AgSnP (R3m)

AgSnP was modelled from AgSiP (R3m; itself a constructed crystal) by replacing Si by Sn.

VASP relaxed the cell in HSE06, with PBE PAW potentials (P, Ag, Sn_d), a 500 eV cutoff, Gaussian smearing of 0.02 eV, 25% exact exchange screened at 0.2 1/Å, and energies, forces and stresses corrected to twice the k-points along each axis by r2SCAN's change. That geometry also served for RPA@r2SCAN (VASP). A copy was also relaxed with r2SCAN (VASP).

Computing times, on virtual CPUs of a shared AMD EPYC server
Method | k-points | One run
HSE06 (VASP) | 4×4×4 | 3.7 min on 2 CPUs
r2SCAN (VASP) | 10×10×10 | 2.3 min on 1 CPU
mBJ (VASP) | 10×10×10 | 58 s on 1 CPU
r2SCANh (VASP) | 5×5×5 | 2.3 min on 8 CPUs
RPA@r2SCAN (VASP) | n/a | 38 min on 8 CPUs
One run is the wall time to compute the 3-atom cell from scratch, at fixed geometry with those k-points, plus any analysis of its bands, orbitals and charges, which differs between methods. Semilocal runs correct the energies, forces and stresses of HSE06 (VASP) for a coarse k-mesh, and a single run's time leaves them out. The RPA's time for a cell covers about twenty starts of its program, on the primitive cell and several k-meshes, which count as one run.

A machine-learned potential finds that this structure, once disturbed, distorts and gains at least 7 meV per atom. The formation energy's elemental references include orthorhombic P. The RPA's numerical error is about 5 meV per atom in a crystal with a clear gap and 15 in one without, or at times three times that, so it doesn't resolve smaller differences. The HSE06 k-mesh is coarse, which can put its gap about 0.1 eV off.

The crystal is trigonal (R3m). Its primitive cell in POSCAR format:
AgSnP
1.0
3.8833 0 0
-1.9416 -3.363 0
0 2.242 -6.2827
Sn P Ag
1 1 1
Direct
0.1368 0.2735 0.4103
0.8672 0.7344 0.6016
0.9954 0.9909 0.9863

At 0 K, HSE06 finds no imaginary vibration at the zone centre, though the machine-learned potential PET-OMat-S+D3(BJ) finds it unstable, with imaginary vibration in a supercell of 24 atoms (down to 34i cm⁻¹).

Method | Band gap (eV) | Formation energy (eV/atom) | Volume per atom (Å³) | Harmonic-mean electron mass (m_e)
HSE06 | 1.49 | 0.013 | 27.35 | n/a
r2SCAN | 1.11 | 0.051 | 27.09 | 0.220
RPA@r2SCAN | n/a | 0.071 | n/a | n/a

In HSE06 the gap is indirect. SOGGA typically makes a semiconductor's gap 1.2 eV too narrow. SOGGA in the program VASP disagrees on the band gap, giving 0.55 eV. PBEsol in the program VASP disagrees on the band gap, giving 0.66 eV.